Relaxed point defects in CuI (Pnma)

Each is one defect in a periodic cell, named by the atoms that it adds and removes. Nearby atoms may have rearranged, and its site needn't be the most stable one. Unless it was free, the lattice is the bulk crystal's, which may come from another functional.

One I vacancy (Cu24I23, charge +1), relaxed in r2SCAN:
47
Lattice="-7.0745 0 7.2086 7.0745 0 7.2086 0 12.6464 0" pbc="T T T"
I 1.907 3.156 2.968
I 1.87 7.368 2.954
I 1.891 11.592 2.97
Cu -0.713 3.157 3.198
Cu -0.721 7.384 3.201
Cu -0.714 11.572 3.201
Cu 0.667 1.065 3.935
Cu 0.653 5.251 3.943
Cu 0.655 9.478 3.945
I -1.946 1.047 4.248
I -1.928 5.261 4.214
I -1.933 9.481 4.225
I 1.617 1.062 6.548
I 1.598 5.292 6.53
I 1.59 9.472 6.538
I -5.508 1.049 6.617
I -5.48 5.274 6.613
I -5.494 9.477 6.615
Cu -2.885 5.298 6.742
Cu -2.891 9.469 6.748
Cu -2.937 1.069 6.828
Cu 4.165 5.26 6.908
Cu 4.147 9.48 6.931
Cu 4.007 1.065 7.466
Cu -4.262 3.169 7.618
Cu 2.781 3.236 7.612
Cu -4.25 7.393 7.617
Cu 2.808 7.384 7.608
Cu 2.768 11.546 7.625
Cu -4.266 11.571 7.619
I -1.664 3.17 7.742
I -1.671 11.595 7.74
I 5.432 3.151 7.835
I 5.405 7.37 7.85
I 5.412 11.598 7.841
I -1.672 7.381 7.85
Cu -0.576 3.831 9.948
Cu -0.59 10.891 9.93
I 1.868 3.257 10.121
I 1.849 11.525 10.123
I 1.903 7.387 10.158
Cu -0.723 7.395 10.411
Cu 2.171 1.068 11.366
Cu 0.711 5.433 11.358
Cu 0.713 9.345 11.356
I -1.942 5.291 11.494
I -1.951 9.464 11.508

One I vacancy (Cu24I23, charge -1), loosely relaxed in r2SCAN:
47
Lattice="-7.0745 0 7.2086 7.0745 0 7.2086 0 12.6464 0" pbc="T T T"
I 1.992 3.139 2.916
I 1.966 7.379 2.934
I 1.965 11.602 2.907
Cu -0.593 3.159 3.188
Cu -0.617 11.567 3.172
Cu -0.637 7.385 3.28
Cu 0.794 5.25 3.945
Cu 0.774 1.06 3.964
Cu 0.767 9.484 3.954
I -1.815 1.045 4.222
I -1.803 5.254 4.273
I -1.826 9.491 4.274
I -5.458 1.056 6.449
I 1.679 1.056 6.537
I -5.4 5.297 6.529
I 1.704 5.284 6.514
I -5.411 9.472 6.534
I 1.702 9.482 6.504
Cu -2.87 1.071 6.729
Cu 4.319 5.253 6.735
Cu 4.316 9.479 6.73
Cu -2.81 5.249 6.877
Cu -2.823 9.494 6.872
Cu 4.061 1.06 7.391
Cu -4.255 3.144 7.479
Cu -4.191 7.385 7.538
Cu 2.915 7.396 7.526
Cu -4.249 11.633 7.474
I 5.473 3.146 7.839
Cu 2.806 3.266 7.759
Cu 2.807 11.504 7.761
I 5.464 11.596 7.821
I -1.684 3.125 7.893
I -1.614 7.376 7.908
I 5.482 7.372 7.859
I -1.688 11.628 7.904
I 1.933 7.39 10.092
I 1.911 3.193 10.194
I 1.915 11.588 10.199
Cu -1.488 2.188 10.486
Cu -0.726 7.398 10.548
Cu -1.418 12.48 10.577
Cu 0.542 1.069 10.96
Cu 0.766 5.345 11.138
Cu 0.769 9.469 11.145
I -1.789 5.115 11.441
I -1.788 9.655 11.444

One Cu vacancy (Cu23I24, charge -1), relaxed in r2SCAN:
47
Lattice="-7.0745 0 7.2086 7.0745 0 7.2086 0 12.6464 0" pbc="T T T"
I 1.881 3.112 2.934
I 1.905 7.38 2.925
I 1.862 11.647 2.928
Cu -0.677 3.155 3.245
Cu -0.698 11.575 3.221
Cu -0.664 7.398 3.267
Cu 0.711 5.234 3.884
Cu 0.707 9.52 3.89
I -1.778 1.047 4.269
I -1.882 5.285 4.282
I -1.907 9.481 4.277
I -5.42 1.051 6.543
I 1.694 1.054 6.535
I -5.427 5.286 6.534
I 1.644 5.277 6.523
I -5.444 9.482 6.532
I 1.632 9.489 6.532
Cu -2.852 1.073 6.722
Cu 4.24 1.072 6.877
Cu -2.857 5.249 6.856
Cu 4.215 5.248 6.858
Cu -2.86 9.488 6.856
Cu 4.206 9.491 6.868
Cu 2.849 3.152 7.574
Cu -4.231 7.397 7.582
Cu 2.851 7.391 7.554
Cu 2.844 11.603 7.58
Cu -4.239 3.167 7.659
Cu -4.244 11.572 7.658
I -1.631 3.157 7.858
I 5.451 3.181 7.875
I -1.646 7.373 7.881
I 5.431 7.376 7.882
I -1.654 11.602 7.856
I 5.437 11.576 7.871
I 1.888 7.374 10.128
I 1.91 3.167 10.16
I 1.894 11.596 10.165
Cu -0.696 3.156 10.418
Cu -0.688 7.395 10.45
Cu -0.703 11.584 10.413
Cu 0.704 1.073 11.208
Cu 0.686 5.248 11.178
Cu 0.678 9.49 11.171
I -1.878 1.053 11.477
I -1.895 5.273 11.471
I -1.916 9.488 11.474

One interstitial I atom (Cu24I25, charge +1), relaxed in r2SCAN:
49
Lattice="-7.0745 0 7.2086 7.0745 0 7.2086 0 12.6464 0" pbc="T T T"
I 1.759 3.248 2.882
I 1.753 11.533 2.867
I 1.893 7.386 2.965
Cu -0.689 7.399 3.128
Cu 0.44 1.073 3.232
Cu -0.863 3.251 3.186
Cu -0.864 11.545 3.189
Cu 0.605 5.329 3.985
Cu 0.622 9.465 3.97
I -1.923 1.063 4.321
I -1.953 5.361 4.261
I -1.939 9.416 4.264
I 3.977 1.059 4.834
I 1.606 5.277 6.506
I 1.606 9.491 6.504
I -5.301 1.06 6.604
I -5.511 5.292 6.615
I -5.514 9.467 6.616
Cu -2.932 5.332 6.793
Cu 4.188 5.251 6.818
Cu -2.934 9.404 6.798
I 1.435 1.065 6.896
Cu 4.184 9.491 6.856
Cu -2.82 1.067 7.217
Cu 4.045 1.068 7.404
Cu 2.82 7.387 7.495
Cu -4.261 7.383 7.63
Cu -4.209 3.241 7.667
Cu 2.768 3.248 7.669
I -1.603 3.277 7.742
Cu -4.208 11.534 7.659
I -1.611 11.479 7.738
Cu 2.761 11.54 7.664
I 5.405 7.373 7.814
I 5.424 3.191 7.869
I -1.663 7.372 7.863
I 5.418 11.573 7.867
Cu -0.519 3.546 10.09
I 1.864 7.371 10.107
Cu -0.521 11.171 10.083
I 2.092 3.39 10.201
I 2.093 11.343 10.194
Cu -0.732 7.389 10.419
I -0.569 1.033 10.915
Cu 2.284 1.038 11.214
Cu 0.7 5.378 11.335
Cu 0.701 9.363 11.339
I -1.918 5.238 11.444
I -1.924 9.506 11.458

One interstitial I atom (Cu24I25, charge -1), relaxed in r2SCAN:
49
Lattice="-7.0745 0 7.2086 7.0745 0 7.2086 0 12.6464 0" pbc="T T T"
I 0.581 8.593 1.596
I 1.872 3.172 2.886
I 1.943 11.819 2.94
Cu -0.732 3.21 3.201
Cu -0.732 11.667 3.21
Cu -0.187 7.37 3.736
I 2.491 6.868 3.889
Cu 0.619 1.163 3.963
Cu 0.713 9.767 4.01
I -1.951 1.097 4.243
I -1.857 5.393 4.196
Cu 0.698 5.047 4.281
I -1.873 9.521 4.333
I -5.246 9.965 5.986
Cu 2.697 7.245 6.426
I 1.629 1.044 6.475
I -5.508 1.197 6.54
I 1.473 9.57 6.523
I -5.321 5.462 6.601
Cu 3.99 5.016 6.672
Cu -2.75 5.23 6.731
Cu 4.123 9.478 6.664
Cu 4.253 0.993 6.8
Cu -2.934 1.095 6.803
I 1.34 4.982 6.86
Cu -2.903 9.485 6.879
Cu 2.871 11.572 7.42
Cu -4.261 3.273 7.491
Cu -4.272 11.735 7.616
Cu 2.855 2.999 7.687
I 4.857 7.201 7.688
I 5.43 3.117 7.846
I 5.423 11.523 7.814
I -1.683 11.647 7.834
I -1.691 3.112 7.887
I -1.753 7.372 7.923
Cu -4.193 7.726 8.344
I 1.877 11.687 9.91
I 1.821 7.365 10.056
I 2.011 3.108 10.241
Cu -0.684 11.592 10.33
Cu -0.564 3.05 10.39
Cu -0.707 7.311 10.544
Cu 0.65 9.496 10.876
Cu 0.722 0.998 11.212
Cu 0.91 5.273 11.292
I -1.875 1.015 11.449
I -1.911 9.516 11.378
I -1.656 5.064 11.518

One interstitial Cu atom (Cu25I24, charge +1), relaxed in r2SCAN:
49
Lattice="-7.0745 0 7.2086 7.0745 0 7.2086 0 12.6464 0" pbc="T T T"
I 1.888 3.158 2.961
I 1.937 7.274 3.005
I 1.937 11.689 3.008
Cu -0.752 3.161 3.17
Cu -0.669 7.369 3.275
Cu -0.667 11.59 3.276
Cu 0.772 9.482 3.954
Cu 0.604 1.21 4.134
Cu 0.602 5.109 4.139
I -1.929 1.035 4.244
I -1.935 5.28 4.246
I -1.821 9.481 4.309
I -5.391 9.482 6.362
I 1.699 9.484 6.536
I -5.411 1.043 6.559
I 1.648 1.058 6.572
I -5.409 5.28 6.56
I 1.647 5.26 6.576
Cu -2.818 1.079 6.807
Cu 4.242 1.066 6.826
Cu -2.817 5.245 6.808
Cu 4.24 5.255 6.831
Cu 4.297 9.486 6.87
Cu -2.842 9.485 7.061
Cu -4.191 3.162 7.56
Cu 2.861 3.159 7.603
Cu -4.204 7.382 7.577
Cu 2.894 7.39 7.553
Cu -4.205 11.587 7.58
Cu 2.896 11.578 7.557
I 5.449 3.159 7.847
I -1.602 11.622 7.849
I -1.614 3.162 7.874
I -1.603 7.343 7.853
I 5.476 7.362 7.881
I 5.478 11.606 7.885
Cu -4.857 9.483 8.902
I 1.9 7.358 10.124
I 1.901 11.607 10.127
I 1.906 3.158 10.169
Cu -0.722 7.315 10.413
Cu -0.724 11.643 10.415
Cu -0.682 3.162 10.454
Cu 0.55 9.482 10.735
Cu 0.691 1.077 11.187
Cu 0.694 5.244 11.191
I -1.888 1.074 11.492
I -1.889 5.247 11.495
I -1.906 9.477 11.45

I in place of one Cu atom (Cu23I25, charge -2), loosely relaxed in r2SCAN:
48
Lattice="-7.0745 0 7.2086 7.0745 0 7.2086 0 12.6464 0" pbc="T T T"
I 2.55 3.788 2.815
I 2.53 10.982 2.822
I 1.807 7.381 2.98
I 0.57 1.071 3.19
Cu -0.734 7.394 3.197
Cu -1.045 2.963 3.531
Cu -1.005 11.784 3.487
Cu 0.509 5.049 3.57
Cu 0.535 9.684 3.653
I -1.905 5.263 4.315
I -1.913 9.507 4.305
I -2.698 1.046 4.376
I -5.34 5.325 6.504
I 1.657 5.262 6.51
I -5.363 9.446 6.504
I 1.648 9.489 6.499
I 1.708 1.046 6.696
I -5.628 1.06 6.727
Cu -2.958 1.063 6.922
Cu 4.263 1.069 6.942
Cu 4.203 5.245 6.883
Cu -2.809 9.498 6.943
Cu 4.202 9.495 6.882
Cu -2.783 5.246 6.992
Cu 2.837 7.384 7.479
Cu -4.212 3.148 7.557
Cu 2.832 3.169 7.619
Cu -4.213 11.604 7.557
Cu 2.831 11.566 7.62
Cu -4.216 7.4 7.718
I -1.511 3.098 7.763
I -1.526 11.647 7.757
I 5.444 7.378 7.873
I 5.402 11.554 7.946
I 5.406 3.209 7.953
I -1.606 7.386 7.953
I 1.777 3.202 10.15
I 2.035 7.379 10.071
I 1.766 11.56 10.153
Cu -0.798 3.143 10.347
Cu -0.801 11.601 10.349
Cu -0.539 7.387 10.478
Cu 0.856 5.351 11.214
Cu 0.849 9.394 11.214
Cu 0.664 1.077 11.327
I -1.927 1.051 11.499
I -1.678 5.319 11.6
I -1.693 9.434 11.6

I in place of one Cu atom (Cu23I25, charge -1, atomic moments summing to 0.8 μB), loosely relaxed in r2SCAN:
48
Lattice="-7.0745 0 7.2086 7.0745 0 7.2086 0 12.6464 0" pbc="T T T"
I 2.469 11.065 2.847
I 2.469 3.696 2.859
I 1.856 7.386 2.977
I 0.463 1.044 3.226
Cu -0.715 7.396 3.158
Cu -1.127 2.974 3.448
Cu -1.127 11.774 3.461
Cu 0.572 5.134 3.611
Cu 0.566 9.647 3.632
I -1.868 5.281 4.309
I -1.888 9.478 4.303
I -2.678 1.057 4.368
I -5.339 5.317 6.512
I 1.676 5.267 6.54
I -5.359 9.444 6.492
I 1.655 9.486 6.518
I -5.586 1.052 6.718
I 1.725 1.061 6.708
Cu -2.949 1.065 6.939
Cu 4.27 1.069 6.945
Cu 4.21 5.25 6.875
Cu -2.807 9.49 6.948
Cu 4.203 9.492 6.873
Cu -2.783 5.25 6.988
Cu 2.872 7.39 7.532
Cu -4.214 3.162 7.57
Cu -4.206 11.578 7.557
Cu 2.839 11.567 7.628
Cu 2.866 3.172 7.664
Cu -4.196 7.396 7.686
I -1.526 3.11 7.784
I -1.534 11.638 7.765
I 5.445 3.216 7.933
I -1.592 7.384 7.939
I 5.475 7.378 7.854
I 5.416 11.546 7.933
I 2.038 7.379 10.095
I 1.794 3.201 10.165
I 1.779 11.565 10.156
Cu -0.783 3.153 10.372
Cu -0.794 11.584 10.352
Cu -0.543 7.382 10.473
Cu 0.835 5.344 11.212
Cu 0.808 9.404 11.174
Cu 0.651 1.074 11.285
I -1.917 1.047 11.51
I -1.713 5.32 11.574
I -1.729 9.433 11.575

Cu in place of one I atom (Cu25I23, charge -2), loosely relaxed in r2SCAN:
48
Lattice="-7.0745 0 7.2086 7.0745 0 7.2086 0 12.6464 0" pbc="T T T"
I 1.934 7.374 2.938
I 1.908 3.116 3.042
I 1.898 11.64 3.043
Cu -0.705 3.164 3.189
Cu -0.703 11.565 3.194
Cu -0.649 7.388 3.253
Cu 0.725 5.248 4.005
Cu 0.728 9.489 4.008
Cu 0.666 1.071 4.215
I -1.915 1.046 4.302
I -1.851 5.293 4.327
I -1.86 9.458 4.327
Cu 3.53 1.089 5.676
I -5.418 1.06 6.512
I -5.411 5.282 6.55
I 1.702 9.507 6.545
I 1.697 5.261 6.553
I -5.436 9.489 6.558
I 1.205 1.056 6.825
Cu -2.877 1.079 6.871
Cu -2.838 5.25 6.902
Cu 4.268 5.164 6.942
Cu -2.861 9.495 6.88
Cu 4.292 9.581 6.908
Cu 3.037 11.797 7.224
Cu 2.987 2.956 7.331
Cu -4.208 7.394 7.562
Cu 2.878 7.393 7.552
Cu -4.32 3.149 7.667
Cu -4.327 11.634 7.67
I 5.522 3.115 7.909
I -1.626 7.379 7.932
I 5.44 7.374 7.903
I 5.539 11.625 7.914
I -1.722 3.163 7.995
I -1.732 11.59 7.971
I 2.069 3.206 10.08
I 2.064 11.531 10.071
I 1.874 7.365 10.158
Cu -0.707 7.392 10.55
Cu -0.787 2.945 10.582
Cu -0.716 11.78 10.55
Cu 0.612 1.056 10.691
Cu 0.704 5.131 11.077
Cu 0.718 9.59 11.092
I -1.838 5.203 11.53
I -1.842 9.571 11.512
Cu -1.603 1.006 11.74

Cu in place of one I atom (Cu25I23, charge -1, atomic moments summing to 0.5 μB), relaxed in r2SCAN:
48
Lattice="-7.0745 0 7.2086 7.0745 0 7.2086 0 12.6464 0" pbc="T T T"
I 1.897 7.367 2.921
I 1.918 3.125 2.982
I 1.9 11.616 2.982
Cu -0.702 3.155 3.186
Cu -0.7 11.573 3.175
Cu -0.68 7.385 3.26
Cu 0.675 9.486 3.947
Cu 0.684 5.24 3.953
Cu 0.674 1.067 4.057
I -1.898 1.042 4.262
I -1.884 5.272 4.296
I -1.902 9.478 4.285
I -5.409 1.048 6.493
Cu 4.157 1.074 6.529
I -5.423 5.263 6.528
I 1.669 5.274 6.523
I -5.439 9.486 6.536
I 1.645 9.488 6.521
I 1.54 1.055 6.611
Cu 4.252 5.235 6.849
Cu -2.854 1.072 6.855
Cu -2.854 5.235 6.884
Cu -2.865 9.505 6.872
Cu 4.24 9.504 6.85
Cu 2.885 3.132 7.548
Cu -4.219 7.389 7.546
Cu 2.882 11.62 7.546
Cu -4.254 3.136 7.605
Cu 2.865 7.393 7.554
Cu -4.261 11.608 7.609
I 5.451 11.629 7.845
I 5.461 3.119 7.851
I -1.665 3.157 7.939
I -1.646 7.374 7.905
I 5.434 7.373 7.883
I -1.686 11.597 7.94
I 1.983 3.202 10.11
I 1.869 7.377 10.137
I 1.972 11.549 10.11
Cu -0.764 2.978 10.538
Cu -0.709 7.396 10.52
Cu -0.751 11.784 10.536
Cu 0.602 1.064 10.821
Cu 0.68 5.213 11.122
Cu 0.676 9.546 11.132
I -1.873 5.203 11.481
I -1.883 9.569 11.475
Cu -1.644 1.063 11.721

Cu in place of one I atom (Cu25I23, charge -3, atomic moments summing to 0.7 μB), loosely relaxed in r2SCAN:
48
Lattice="-7.0745 0 7.2086 7.0745 0 7.2086 0 12.6464 0" pbc="T T T"
I 1.822 3.133 3.074
I 1.82 7.381 3.067
I 1.806 11.609 3.051
Cu -0.743 3.154 3.313
Cu -0.731 11.572 3.331
Cu -0.767 7.393 3.403
Cu 0.66 5.253 4.216
Cu 0.655 9.483 4.214
I -2.06 1.047 4.294
Cu 0.522 1.066 4.358
I -1.94 5.259 4.417
I -1.956 9.499 4.422
Cu 3.029 1.039 4.885
Cu 4.792 12.257 5.59
Cu 4.997 2.068 5.794
I -5.547 1.067 6.602
I 1.642 9.6 6.643
I -5.506 5.308 6.697
I 1.665 5.268 6.657
I -5.514 9.466 6.681
Cu -2.944 1.08 6.826
I 1.279 1.127 6.8
Cu 4.236 9.601 6.813
Cu 4.247 5.351 6.939
Cu -2.905 5.221 6.99
Cu -2.916 9.555 6.975
Cu 2.852 7.465 7.393
Cu -4.352 11.66 7.648
Cu -4.343 3.123 7.659
Cu -4.238 7.404 7.703
I -1.666 7.384 7.943
I 5.287 3.251 8.027
I 5.392 7.458 8.02
I 5.316 11.587 8.034
I -1.802 3.125 8.08
I -1.804 11.645 8.051
I 1.912 3.248 10.248
I 1.869 7.372 10.235
I 1.896 11.497 10.246
Cu -0.678 7.312 10.544
Cu -1.891 1.003 10.976
Cu 0.516 1.048 10.995
Cu -0.655 11.611 11.025
Cu -0.676 3.064 11.26
Cu 0.689 5.23 11.3
Cu 0.665 9.475 11.271
I -1.951 9.381 11.526
I -1.936 5.311 11.596
